Relaxed point defects in SrO (Fm-3m)

Each is one defect in a periodic cell, named by the atoms that it adds and removes. Nearby atoms may have rearranged, and its site needn't be the most stable one. Unless it was free, the lattice is the bulk crystal's, which may come from another functional.

F in place of one O atom (FO63Sr64, charge +1), relaxed in r2SCAN:
128
Lattice="-10.3197 0 10.3197 0 10.3197 10.3197 -10.3197 10.3197 0" pbc="T T T"
Sr -5.161 5.159 0.001
Sr -5.162 2.58 2.58
O -2.57 2.58 2.58
Sr -0.095 2.581 2.579
Sr -7.74 5.158 2.58
O -5.159 5.16 2.58
Sr -2.589 5.17 2.58
O -7.74 7.75 2.58
Sr -5.15 7.73 2.58
Sr -7.74 10.225 2.58
O -10.297 10.343 2.58
O -7.74 10.343 5.137
O -10.297 12.9 5.137
Sr -5.161 0.002 5.159
O -5.16 2.58 5.16
Sr -2.59 2.58 5.17
Sr -10.318 5.159 5.16
O -7.74 5.16 5.16
Sr -5.161 5.159 5.159
O -2.582 5.157 5.157
Sr -0.004 5.165 5.164
Sr -12.899 7.74 5.165
O -10.316 7.738 5.157
Sr -7.739 7.73 5.17
O -5.162 7.738 5.156
Sr -2.58 7.74 5.164
O -12.901 10.323 5.157
Sr -10.324 10.316 5.164
Sr -5.155 10.316 5.164
Sr -7.74 12.9 5.255
O -7.74 2.58 7.749
Sr -5.15 2.58 7.73
Sr -12.899 5.165 7.74
O -10.317 5.157 7.738
Sr -7.74 5.17 7.73
O -5.163 5.157 7.738
Sr -2.58 5.165 7.74
Sr -15.475 7.74 7.74
O -12.899 7.74 7.74
Sr -10.324 7.74 7.74
O -7.74 7.74 7.74
Sr -5.155 7.74 7.74
O -2.58 7.74 7.74
Sr -0.004 7.74 7.74
O -15.482 10.323 7.738
Sr -12.9 10.316 7.74
O -10.316 10.322 7.741
Sr -7.74 10.31 7.75
O -5.162 10.323 7.742
Sr -2.58 10.316 7.74
O -12.9 12.9 7.74
Sr -10.33 12.9 7.749
O -7.74 12.9 7.731
O -10.317 15.477 7.741
Sr -7.739 15.49 7.749
Sr -5.149 12.9 7.75
Sr -7.739 2.58 10.225
O -10.296 2.581 10.342
O -7.739 5.137 10.342
O -12.9 5.157 10.323
Sr -10.324 5.165 10.316
Sr -5.155 5.164 10.315
O -15.483 7.739 10.322
Sr -12.9 7.74 10.316
O -10.317 7.742 10.323
Sr -7.74 7.75 10.31
O -5.163 7.741 10.322
Sr -2.58 7.74 10.316
O -18.059 10.343 10.342
Sr -15.475 10.316 10.315
O -12.898 10.323 10.322
Sr -10.319 10.321 10.321
O -7.74 10.32 10.319
Sr -5.161 10.321 10.321
O -2.581 10.323 10.323
Sr -0.004 10.316 10.315
O -15.502 12.9 10.342
Sr -12.889 12.9 10.31
O -10.32 12.9 10.319
Sr -7.739 12.9 10.322
O -5.159 12.9 10.319
Sr -2.589 12.9 10.31
O -12.898 15.477 10.323
Sr -10.319 15.479 10.321
O -7.74 15.48 10.319
Sr -7.74 18.05 10.31
O -10.317 18.058 10.323
O -10.296 5.137 12.899
Sr -7.74 5.255 12.899
O -12.899 7.74 12.9
O -7.74 7.731 12.9
Sr -5.15 7.75 12.899
Sr -10.33 7.75 12.9
O -15.502 10.343 12.9
Sr -12.889 10.31 12.899
O -10.32 10.32 12.9
Sr -7.74 10.322 12.9
O -5.16 10.319 12.9
Sr -2.59 10.31 12.9
F -18.059 12.9 12.9
Sr -15.384 12.9 12.9
O -12.909 12.9 12.9
Sr -10.317 12.9 12.899
O -7.74 12.9 12.9
O -15.502 15.457 12.9
Sr -12.889 15.49 12.899
O -10.32 15.48 12.9
Sr -10.33 18.05 12.899
O -12.9 18.06 12.9
O -10.316 7.742 15.477
Sr -7.74 7.75 15.49
O -12.898 10.323 15.477
Sr -10.318 10.321 15.479
O -7.74 10.32 15.48
O -15.502 12.9 15.456
Sr -12.889 12.9 15.49
O -10.32 12.9 15.48
Sr -7.74 12.9 15.477
O -18.059 15.457 15.456
Sr -15.475 15.485 15.484
O -12.898 15.477 15.476
O -15.482 18.061 15.476
Sr -7.74 10.31 18.049
Sr -10.33 12.9 18.049
O -10.317 10.323 18.058
O -12.899 12.9 18.06
O -15.482 15.477 18.061
O -18.059 18.06 18.06

F in place of one O atom (FO26Sr27, charge +1), relaxed in HSE06:
54
Lattice="-7.7398 0 7.7398 0 7.7398 7.7398 -7.7398 7.7398 0" pbc="T T T"
Sr -5.158 2.582 2.579
O -2.571 2.583 2.579
Sr -0.094 2.583 2.58
Sr -7.742 5.166 2.579
O -5.157 5.169 2.579
Sr -5.157 7.647 2.579
Sr -10.314 7.739 2.581
O -7.716 7.764 2.579
O -5.158 7.764 5.138
O -7.714 10.322 5.136
Sr -7.741 2.582 5.163
O -5.157 2.582 5.165
Sr -10.316 5.165 5.162
O -7.732 5.157 5.154
Sr -5.157 5.166 5.163
O -2.582 5.156 5.154
Sr -12.897 7.738 5.163
O -10.323 7.748 5.155
Sr -7.741 7.741 5.161
Sr -10.313 10.322 5.162
Sr -5.158 10.322 5.255
Sr -5.159 2.583 7.643
Sr -10.314 2.583 7.735
Sr -12.897 5.166 7.735
O -10.322 5.159 7.745
Sr -7.74 5.165 7.737
Sr -2.575 5.164 7.737
Sr -10.315 7.74 7.736
O -7.733 7.747 7.744
Sr -5.158 7.739 7.735
O -2.583 7.748 7.745
Sr -7.741 10.322 7.736
O -5.158 10.322 7.732
O -7.732 12.897 7.742
O -7.716 2.582 7.761
O -5.157 5.141 7.761
O -12.897 7.765 7.762
O -10.341 10.323 7.761
O -7.714 5.139 10.318
Sr -10.313 5.167 10.319
Sr -5.159 5.259 10.319
Sr -7.741 7.738 10.319
O -5.157 7.735 10.319
O -10.34 7.765 10.319
F -12.896 10.322 10.319
Sr -10.221 10.322 10.319
O -7.744 10.321 10.319
O -10.34 12.88 10.319
Sr -7.74 5.165 12.9
Sr -10.315 7.739 12.901
O -7.732 7.747 12.893
O -10.34 10.323 12.876
O -12.897 12.879 12.876
Sr -7.739 7.74 15.476

F in place of one O atom (FO26Sr27, atomic moments summing to 0.3 μB), relaxed in HSE06:
54
Lattice="-7.7398 0 7.7398 0 7.7398 7.7398 -7.7398 7.7398 0" pbc="T T T"
Sr -2.577 0.004 2.58
Sr -5.162 2.586 2.578
O -2.575 2.585 2.579
Sr -0.095 2.585 2.578
Sr -7.746 5.167 2.579
O -5.162 5.171 2.579
Sr -5.162 7.644 2.578
O -7.72 7.766 2.578
O -5.161 7.767 5.136
O -7.719 10.325 5.136
Sr -5.161 0.002 5.163
Sr -7.745 2.586 5.162
O -5.161 2.585 5.165
Sr -2.577 2.584 5.161
Sr -10.321 5.166 5.16
O -7.738 5.161 5.155
Sr -5.162 5.168 5.163
O -2.585 5.16 5.152
O -10.326 7.749 5.156
Sr -7.744 7.745 5.16
Sr -5.162 10.326 5.253
Sr -5.163 2.586 7.644
Sr -10.318 2.586 7.736
Sr -12.901 5.168 7.734
O -10.325 5.163 7.742
Sr -7.743 5.166 7.737
Sr -2.58 5.166 7.735
Sr -10.32 7.744 7.736
O -7.739 7.748 7.742
Sr -5.163 7.742 7.734
O -2.587 7.749 7.743
Sr -7.746 10.325 7.734
O -5.162 10.325 7.731
O -7.737 12.9 7.741
O -7.721 2.585 7.759
O -5.162 5.143 7.76
O -12.901 7.768 7.76
O -10.345 10.325 7.76
O -7.72 5.142 10.319
Sr -10.318 5.166 10.317
Sr -5.163 5.266 10.318
Sr -7.745 7.743 10.317
O -5.161 7.739 10.318
O -10.344 7.767 10.319
F -12.901 10.325 10.319
Sr -10.228 10.325 10.318
O -7.748 10.325 10.318
O -10.344 12.884 10.318
Sr -7.743 5.166 12.901
Sr -10.318 7.742 12.902
O -7.737 7.748 12.892
O -10.344 10.324 12.876
O -12.902 12.882 12.875
Sr -7.743 7.743 15.475
